Relaxed structures: amorphous Ge36Si17Sb16Te31

A learned potential made each cell by melting and quenching, and DFT then relaxed it at 0 K.

A cell of the glass, with its volume free (36 Ge, 16 Sb, 17 Si and 31 Te atoms), relaxed in r2SCAN+rVV10:
100
Lattice="14.274 0 0 0 14.274 0 0 0 14.274" pbc="T T T"
Si 1.348 4.591 0.067
Ge 0.703 8.645 0.24
Te 6.027 4.533 0.422
Te 4.49 9.147 0.396
Sb 13.71 0.148 0.671
Ge 13.309 4.384 0.75
Te 3.03 13.254 0.822
Si 12.8 8.266 1.16
Sb 11.077 1.261 1.259
Ge 13.812 11.852 1.436
Te 7.008 12.823 1.384
Si 8.238 9.209 1.48
Si 2.378 9.345 1.776
Ge 9.985 10.822 1.84
Ge 6.175 10.384 2.009
Ge 2.385 4.498 2.173
Si 13.142 6.248 2.283
Te 8.577 6.843 2.315
Si 4.676 5.063 2.546
Ge 12.247 10.216 2.487
Ge 1.798 11.587 2.452
Te 4.81 1.297 2.647
Sb 1.669 1.948 2.714
Sb 12.927 2.833 2.899
Ge 8.86 12.445 3.28
Ge 0.968 6.041 3.433
Ge 10.065 0.309 3.636
Si 2.344 7.986 3.645
Sb 8.316 3.547 3.842
Ge 5.681 3.421 3.952
Si 4.299 6.82 4.055
Ge 5.357 10.702 4.315
Te 12.604 13.888 4.275
Te 11.665 5.707 4.412
Ge 13.425 9.979 4.653
Ge 8.098 7.378 4.824
Sb 2.973 11.893 4.872
Ge 5.889 8.406 4.988
Si 1.386 2.445 5.239
Ge 7.248 12.067 5.184
Te 6.271 0.199 5.32
Ge 8.703 1.39 5.496
Si 1.155 4.814 5.489
Ge 12.006 8.154 5.675
Te 9.614 9.241 5.833
Sb 1.779 9.394 5.782
Si 13.8 1.189 5.988
Ge 3.425 5.621 5.986
Sb 7.962 5.11 6.214
Ge 12.748 11.94 6.162
Si 13.292 4.998 6.444
Sb 5.221 3.751 6.614
Te 2.934 1.614 7.004
Si 3.421 7.747 7.089
Te 10.359 12.828 7.12
Si 12.777 2.877 7.305
Te 0.413 13.466 7.317
Si 12.586 6.87 7.677
Te 5.871 8.058 7.691
Te 10.354 2.705 7.896
Sb 7.546 12.023 7.921
Te 4.413 11.949 8.06
Ge 7.904 0.538 8.486
Te 10.38 6.711 8.951
Ge 2.165 7.414 9.044
Te 13.817 10.31 9.016
Si 14.057 7.808 9.241
Te 14.264 2.946 9.351
Sb 11.726 13.756 9.547
Ge 5.774 10.154 9.571
Si 10.61 4.348 9.84
Te 5.647 1.536 10.045
Te 2.771 5.097 10.068
Te 9.413 10.105 10.108
Ge 4.363 13.478 10.264
Te 7.086 5.994 10.43
Ge 11.775 11.207 10.43
Te 3.217 9.155 10.713
Te 9.293 0.077 10.853
Te 1.706 13.849 11.019
Ge 12.669 4.135 11.102
Sb 8.526 3.777 11.376
Sb 13.502 6.701 11.562
Ge 5.1 4.893 11.801
Te 13.26 0.348 12.134
Ge 3.543 6.853 12.058
Te 6.015 12.331 12.189
Ge 8.525 11.114 12.385
Ge 6.595 0.905 12.564
Sb 2.525 11.794 12.744
Ge 12.138 10.636 12.76
Te 2.317 2.657 13.056
Ge 1.361 6.709 13.177
Sb 11.382 8.032 13.154
Ge 11.906 3.184 13.349
Te 7.896 8.711 13.317
Ge 0.159 10.84 13.548
Te 9.896 4.916 13.563
Sb 10.381 12.328 13.926
Ge 4.74 2.167 14.254

A cell of the glass, with its volume free (36 Ge, 16 Sb, 17 Si and 31 Te atoms), relaxed in r2SCAN+rVV10:
100
Lattice="14.366 0 0 0 14.366 0 0 0 14.366" pbc="T T T"
Sb 5.595 4.661 0.31
Si 9.231 9.464 0.257
Te 3.426 1.188 0.447
Ge 12.743 5.772 0.392
Si 1.618 9.808 0.625
Te 3.384 8.032 1.002
Si 2.684 11.867 0.979
Te 11.35 2.044 1.183
Te 8.747 7.13 1.253
Ge 12.557 7.997 1.491
Sb 8.206 11.436 1.66
Te 7.47 3.258 1.852
Sb 1.69 5.801 1.921
Si 12.572 4.061 2.093
Te 6.05 9.693 2.238
Sb 13.044 12.071 2.204
Te 1.105 13.467 2.169
Ge 14.217 9.636 2.275
Te 4.094 4.527 2.692
Si 4.226 11.443 2.749
Si 10.723 7.418 2.919
Te 0.345 3.137 3.103
Te 5.128 13.721 3.398
Te 11.077 5.12 3.922
Te 9.911 11.494 3.908
Te 7.432 5.852 4.395
Ge 0.832 9.466 4.512
Ge 9.976 8.991 4.599
Ge 3.062 10.512 4.689
Te 12.082 1.836 5.164
Te 1.471 7.059 5.34
Sb 7.562 1.614 5.426
Sb 4.15 8.119 5.381
Ge 0.815 14.015 5.47
Ge 13.8 3.95 5.623
Sb 7.507 8.446 5.593
Te 12.899 12.56 6.009
Ge 4.621 13.544 5.958
Ge 7.915 4.151 6.246
Ge 2.515 12.317 6.246
Si 13.707 10.169 6.301
Te 11.784 8.534 6.462
Sb 4.846 1.785 6.551
Te 6.487 11.825 6.622
Si 11.086 1.988 7.443
Te 1.531 3.159 7.501
Ge 8.985 0.804 7.553
Te 10.206 4.452 7.681
Ge 0.822 0.648 7.805
Sb 9.523 12.573 7.798
Te 6.152 4.788 8.126
Si 4.266 8.38 8.052
Te 8.565 8.253 8.23
Si 0.194 10.129 8.509
Ge 2.186 11.505 8.554
Te 13.153 5.989 8.711
Ge 12.949 1.074 8.755
Ge 12.007 13.177 8.804
Ge 6.249 7.33 8.957
Te 2.709 6.655 9.084
Si 5.844 11.897 9.085
Si 5.302 1.531 9.165
Ge 7.665 1.706 9.402
Ge 0.379 7.896 9.514
Ge 4.096 10.276 9.478
Ge 2.074 13.714 9.665
Sb 8.375 4.186 9.946
Si 13.095 11.339 9.945
Ge 4.565 13.774 9.868
Ge 0.467 4.332 10.036
Ge 8.037 12.39 10.057
Sb 10.988 9.878 10.17
Si 13.394 2.458 10.636
Te 3.91 2.954 10.796
Ge 8.153 0.206 11.168
Sb 10.782 0.082 11.306
Te 6.113 6.566 11.446
Te 11.036 2.901 11.531
Te 10.262 6.439 11.714
Si 9.382 11.259 11.698
Ge 3.401 6.871 11.809
Ge 0.05 7.693 11.945
Ge 12.018 8.333 12.027
Sb 3.765 9.606 12.035
Si 1.282 13.633 11.969
Ge 14.164 11.751 12.078
Sb 5.276 12.824 12.298
Ge 14.069 5.286 12.618
Te 7.696 9.639 12.649
Te 14.328 1.3 12.713
Ge 1.149 9.768 12.651
Ge 5.065 2.401 13.166
Sb 6.914 0.49 13.507
Sb 10.195 12.933 13.626
Si 3.091 13.388 13.559
Te 1.817 4.389 13.873
Ge 12.532 11.707 13.964
Ge 10.339 5.427 14.11
Ge 11.575 9.436 14.141
Ge 9.264 3.089 14.192

A cell of the glass, with its volume free (36 Ge, 16 Sb, 17 Si and 31 Te atoms), relaxed in r2SCAN+rVV10:
100
Lattice="14.4319 0 0 0 14.4319 0 0 0 14.4319" pbc="T T T"
Ge 12.387 1.156 0.139
Ge 4.454 13.294 0.384
Te 4.03 1.693 0.537
Ge 11.2 6.999 0.509
Sb 11.277 11.163 0.547
Te 8.199 1.528 0.869
Si 1.251 4.489 0.915
Ge 10.222 4.744 1.08
Ge 0.545 12.831 1.218
Ge 10.658 2.299 1.503
Si 14.239 0.665 1.563
Ge 1.628 2.235 1.578
Te 3.124 6.065 1.569
Si 13.326 7.435 1.562
Si 9.267 7.841 1.657
Si 2.74 12.762 2.115
Ge 13.237 11.526 2.333
Sb 3.128 10.174 2.522
Sb 13.779 5.096 2.609
Te 9.088 12.292 2.597
Te 5.82 13.41 3.045
Sb 8.951 5.723 3.245
Ge 13.296 9.223 3.191
Ge 9.126 9.661 3.198
Sb 3.592 2.314 3.315
Ge 13.208 0.699 3.768
Ge 5.313 10.927 3.87
Sb 10.786 1.832 4.135
Sb 1.686 6.012 4.077
Sb 3.275 14.076 4.32
Si 12.941 12.8 4.37
Ge 11.176 9.187 4.515
Si 7.142 9.491 4.551
Ge 9.211 14.032 4.623
Te 5.813 7.36 4.694
Te 0.798 8.594 4.84
Te 11.388 6.561 4.895
Te 6.568 3.453 4.993
Te 0.455 1.708 5.511
Ge 6.923 0.156 5.659
Ge 10.981 12.826 5.745
Ge 7.656 5.777 6.068
Te 0.289 12.134 6.086
Te 4.269 11.317 6.232
Sb 3.172 4.14 6.582
Ge 8.015 10.415 6.626
Sb 10.699 10.413 6.868
Ge 6.558 12.413 6.94
Ge 10.006 6.77 7.212
Si 14.173 14.373 7.205
Si 6.372 2.777 7.447
Te 0.458 4.72 7.455
Te 11.693 0.131 7.568
Te 8.207 1.12 7.876
Te 4.082 1.757 7.893
Sb 4.208 8.197 7.969
Te 10.298 4.292 8.143
Ge 6.627 4.983 8.273
Te 0.687 7.408 8.254
Sb 7.119 8.736 8.44
Ge 4.304 5.601 8.517
Sb 11.536 8.113 9.216
Te 0.655 0.565 9.431
Te 5.827 12.775 9.449
Ge 2.431 12.959 9.639
Te 0.636 10.781 9.737
Ge 8.472 5.178 9.837
Ge 8.969 7.601 10.056
Te 9.739 12.07 10.176
Ge 6.44 10.417 10.37
Ge 4.454 8.935 10.588
Ge 7.916 0.367 10.729
Si 3.24 5.561 10.656
Si 1.45 7.071 10.65
Sb 11.918 5.981 11.141
Te 10.201 2.002 11.196
Sb 12.019 13.467 11.187
Ge 2.161 9.273 11.291
Te 6.08 2.311 11.521
Te 2.496 3.379 11.637
Ge 8.281 3.641 11.784
Ge 13.58 11.451 11.846
Si 8.321 10.76 11.863
Te 4.956 6.787 12.052
Ge 14.312 6.458 12.3
Si 8.997 8.554 12.272
Te 2.563 13.593 12.348
Si 11.182 7.907 12.712
Te 12.922 3.059 12.821
Si 0.662 4.345 13.117
Ge 12.693 9.669 13.216
Ge 8.751 14.266 13.221
Si 0.895 12.031 13.401
Si 1.837 9.871 13.579
Ge 11.149 13.584 13.703
Te 7.52 11.892 13.914
Ge 0.096 8.236 14.059
Te 7.518 7.682 14.223
Sb 7.791 4.408 14.323
Te 4.232 10.004 14.336

A cell of the glass, with its volume free (36 Ge, 16 Sb, 17 Si and 31 Te atoms), relaxed in r2SCAN+rVV10:
100
Lattice="14.3089 0 0 0 14.3089 0 0 0 14.3089" pbc="T T T"
Ge 12.903 13.256 0.001
Te 6.136 10.815 0.164
Ge 9.942 2.059 0.427
Sb 7.503 5.699 0.713
Sb 13.98 4.774 0.813
Ge 2.805 13.383 0.76
Ge 13.087 7.241 1.038
Ge 11.16 0.123 1.302
Te 3.838 3.228 1.292
Sb 4.776 6.4 1.442
Si 7.482 0.014 1.56
Sb 1.322 7.538 1.633
Sb 2.108 10.915 1.606
Te 13.569 11.347 1.91
Ge 9.382 12.727 1.883
Te 7.971 2.429 2.212
Te 9.628 9.058 2.338
Sb 3.46 0.721 2.743
Ge 12.66 3.83 2.949
Ge 11.525 7.381 2.924
Ge 12.29 1.406 3.079
Te 4.609 9.026 3.059
Te 10.398 5.067 3.218
Te 5.807 13.378 3.278
Sb 0.452 0.883 3.873
Ge 0.099 12.607 4.118
Ge 0.803 7.677 4.204
Ge 2.344 11.583 4.318
Te 9.371 13.354 4.566
Te 7.612 6.64 4.774
Ge 2.567 9.221 4.916
Ge 7.232 1.075 4.971
Ge 12.749 8.032 4.996
Ge 10.82 1.111 5.052
Te 5.076 2.856 5.07
Te 1.737 5.307 5.083
Ge 13.638 4.056 5.246
Si 6.052 8.566 5.176
Te 7.604 10.566 5.264
Ge 13.172 12.219 6.146
Sb 11.495 10.143 6.226
Te 9.171 2.952 6.359
Sb 6.623 4.6 6.538
Te 12.276 5.922 6.509
Sb 3.071 13.009 6.5
Ge 4.209 8.93 6.689
Ge 12.291 0.135 6.767
Sb 0.027 1.989 6.964
Si 6.794 11.619 7.451
Te 6.63 14.176 7.469
Si 4.503 11.122 7.615
Ge 1.927 5.718 7.739
Ge 0.838 11.93 7.652
Sb 0.654 9.311 8.033
Ge 3.626 7.367 8.439
Te 3.117 3.521 8.454
Te 10.593 13.167 8.468
Ge 8.663 1.428 8.685
Ge 14.03 5.739 9.044
Te 9.604 6.538 8.954
Te 12.936 3.361 9.055
Sb 12.396 9.8 9.138
Sb 6.055 6.804 9.385
Te 8.09 10.777 9.457
Te 6.825 3.23 9.658
Ge 12.047 7.229 9.753
Te 0.146 13.483 9.828
Ge 4.053 10.706 9.911
Te 4.034 0.471 10.16
Sb 2.308 8.734 10.31
Ge 6.078 9.365 10.347
Ge 11.866 13.296 10.729
Si 3.141 4.282 10.872
Si 3.662 12.59 11.366
Te 0.988 5.479 11.536
Si 9.366 6.024 11.452
Si 8.308 3.872 11.633
Ge 5.012 5.644 11.602
Te 7.835 14.242 11.71
Te 11.758 1.405 11.784
Si 1.396 12.528 11.888
Si 3.354 2.182 11.963
Ge 11.736 6.222 11.996
Si 13.046 9.756 12.017
Si 9.316 1.854 12.416
Si 11.946 11.73 12.607
Te 0.922 2.087 12.673
Ge 6.222 8.844 12.74
Si 6.48 4.322 13.031
Te 1.09 10.219 12.968
Ge 8.238 7.461 13.142
Te 9.521 11.223 13.113
Sb 3.96 7.523 13.171
Si 12.037 8.144 13.405
Ge 4.679 12.792 13.539
Si 5.097 2.447 13.553
Ge 0.882 14.019 13.678
Ge 6.27 0.323 13.784
Te 11.384 4.071 13.851
Si 9.937 8.908 14.113

A cell of the glass, with its volume free (36 Ge, 16 Sb, 17 Si and 31 Te atoms), relaxed in r2SCAN+rVV10:
100
Lattice="14.3343 0 0 0 14.3343 0 0 0 14.3343" pbc="T T T"
Ge 1.531 9.095 0.216
Ge 3.626 10.413 0.247
Si 3.08 1.363 0.335
Si 4.119 6.566 0.411
Si 5.31 1.029 0.815
Te 11.896 3.558 0.83
Te 11.675 13.802 0.772
Ge 7.445 9.375 0.867
Ge 13.64 1.541 0.969
Te 1.941 13.579 1.081
Te 8.929 7.249 1.259
Ge 13.774 9.935 1.292
Ge 4.942 4.469 1.404
Te 2.401 3.457 1.67
Te 1.994 6.997 1.752
Si 4.246 10.846 2.523
Te 12.916 7.836 2.603
Ge 6.616 10.697 2.935
Te 10.294 10.771 2.943
Te 8.422 2.56 3.024
Te 7.756 13.098 3.148
Ge 11.868 12.837 3.231
Ge 3.563 13.049 3.198
Te 0.02 11.665 3.296
Sb 5.571 0.551 3.406
Ge 6.398 4.234 3.5
Sb 7.266 6.798 3.493
Te 0 1.41 3.589
Te 11.201 5.081 4.077
Sb 3.795 8.799 4.069
Si 11.812 9.314 4.329
Si 9.226 6.307 5.135
Te 0.632 5.262 5.208
Sb 6.449 9.224 5.267
Si 12.751 1.512 5.541
Si 9.077 2.195 5.487
Si 13.495 10.513 5.459
Si 11.621 13.769 5.496
Te 2.33 12.883 5.572
Te 3.619 2.275 5.837
Si 5.589 3.864 5.77
Si 11.18 3.273 5.877
Ge 10.494 8.157 5.902
Ge 2.891 10.303 6.076
Si 9.501 14.331 6.207
Te 4.687 6.111 6.368
Sb 5.6 12.987 6.595
Si 0.05 6.995 6.946
Ge 0.75 9.328 6.854
Si 12.647 12.176 6.924
Ge 7.535 3.191 7.008
Ge 2.508 4.553 7.001
Ge 8.167 12.624 7.283
Si 12.056 7.045 7.391
Sb 9.065 9.985 7.354
Te 0.035 1.571 7.484
Sb 8.589 5.571 7.547
Sb 5.079 10.401 7.624
Ge 11.18 4.817 7.802
Te 10.535 0.924 8.448
Si 13.929 13.542 8.41
Ge 11.415 10.76 8.507
Ge 3.362 1.951 8.684
Te 1.89 12.714 9.008
Te 1.012 6.005 9.082
Te 4.993 14.121 9.071
Ge 11.998 8.475 9.349
Sb 0.214 10.374 9.273
Ge 7.335 2.583 9.407
Ge 8.932 13.383 9.546
Te 4.998 3.738 9.79
Ge 8.302 9.019 9.786
Sb 6.476 7.002 9.895
Ge 11.421 4.513 10.255
Ge 10.812 12.07 10.5
Ge 13.972 7.583 10.681
Ge 9.134 3.676 10.822
Te 3.098 9.576 10.772
Sb 12.798 13.812 10.82
Te 13.344 2.875 10.977
Sb 7.259 0.465 11.061
Sb 6.913 10.92 11.157
Sb 10.322 8.143 11.459
Ge 5.434 8.732 11.72
Ge 12.261 6.228 11.892
Te 7.914 5.758 12.011
Te 2.285 1.77 12.339
Ge 1.54 8.076 12.268
Sb 3.194 5.914 12.379
Te 0.118 11.999 12.365
Te 9.461 1.71 12.514
Ge 10.73 10.558 12.471
Ge 3.305 12.442 13.115
Ge 13.355 4.334 13.179
Ge 1.533 4.096 13.466
Sb 8.477 11.276 13.586
Ge 12.528 11.4 13.99
Te 5.806 13.234 13.994
Te 6.383 3.063 14.069
Ge 5.305 8.626 14.182

A cell of the glass, with its volume free (36 Ge, 16 Sb, 17 Si and 31 Te atoms), relaxed in r2SCAN+rVV10:
100
Lattice="14.2114 0 0 0 14.2114 0 0 0 14.2114" pbc="T T T"
Te 12.557 3.339 0.088
Ge 7.057 12.454 0.062
Ge 9.757 6.075 0.379
Si 1.421 0.897 0.507
Si 3.454 10.814 0.642
Te 5.085 4.798 0.663
Ge 6.921 8.531 0.812
Te 10.401 10.277 0.754
Te 0.075 11.057 1.244
Ge 7.964 4.467 1.345
Te 1.669 4.556 1.321
Sb 2.585 8.363 1.271
Ge 3.536 0.535 1.654
Ge 4.995 7.24 1.689
Ge 10.747 7.794 1.763
Te 13.315 7.471 1.851
Te 7.917 1.919 2.23
Si 0.205 1.757 2.369
Ge 13.48 4.03 2.544
Te 8.073 12.749 2.452
Ge 3.482 12.425 2.566
Te 12.45 0.102 2.759
Ge 8.015 9.674 2.828
Ge 13.844 12.215 3.554
Sb 4.083 2.257 3.698
Ge 7.777 5.535 3.708
Te 9.507 7.645 4.093
Sb 5.745 12.41 4.053
Te 5.308 6.515 4.215
Te 1.85 9.513 4.291
Te 10.781 3.815 4.453
Te 5.822 9.529 4.483
Te 1.529 1.366 4.585
Te 11.964 10.799 4.705
Ge 1.924 12.23 4.682
Si 7.853 1.786 4.756
Sb 13.036 6.58 5.082
Ge 5.745 0.666 5.232
Ge 13.785 9.103 5.53
Sb 11.929 1.342 5.574
Ge 8.381 4.018 5.636
Te 9.386 0.065 5.785
Te 1.374 5.652 5.814
Ge 2.845 8.598 7.011
Te 4.857 4.135 7.127
Sb 11.477 6.228 7.436
Ge 1.831 12.187 7.468
Te 12.768 13.053 7.465
Te 4.327 10.999 7.627
Si 5.672 0.461 7.695
Te 12.708 3.075 7.874
Te 10.732 8.937 7.878
Te 6.849 7.882 7.957
Te 0.451 9.568 7.95
Te 3.131 0.694 8.249
Sb 8.741 3.247 8.361
Sb 1.122 4.786 8.511
Si 6.228 2.556 8.578
Te 8.513 11.606 8.741
Sb 14.159 0.798 8.811
Ge 5.225 6.065 8.868
Si 6.539 13.141 9.306
Te 2.869 7.029 9.446
Ge 9.046 7.675 9.428
Sb 9.944 0.87 9.509
Sb 13.277 6.497 9.665
Ge 9.33 5.296 10.024
Si 4.727 11.832 10.22
Si 5.296 2.682 10.741
Te 2.086 11.171 10.666
Si 11.559 4.782 10.846
Ge 3.308 1.261 10.92
Ge 7.828 0.147 11.021
Ge 5.537 5.021 11.045
Te 12.346 11.333 11.138
Ge 11.402 2.393 11.155
Si 8.352 10.863 11.193
Ge 13.454 1.064 11.351
Sb 5.947 9.871 11.4
Ge 9.364 8.756 11.662
Ge 7.764 5.41 11.932
Ge 4.126 13.415 12.018
Si 6.772 1.837 12.315
Ge 1.361 1.936 12.417
Si 8.708 12.744 12.544
Si 12.83 13.334 12.634
Sb 1.303 4.59 12.714
Ge 3.812 5.556 12.682
Te 3.19 8.066 12.747
Ge 11.52 9.384 12.728
Si 2.417 12.074 13.023
Ge 11.637 5.587 13.115
Sb 13.472 7.559 13.21
Ge 10.348 2.125 13.331
Ge 8.239 3.412 13.304
Si 8.214 7.371 13.281
Sb 5.47 0.359 13.994
Ge 5.701 10.431 13.998
Si 0.529 13.054 13.997
Sb 10.637 13.726 14.062
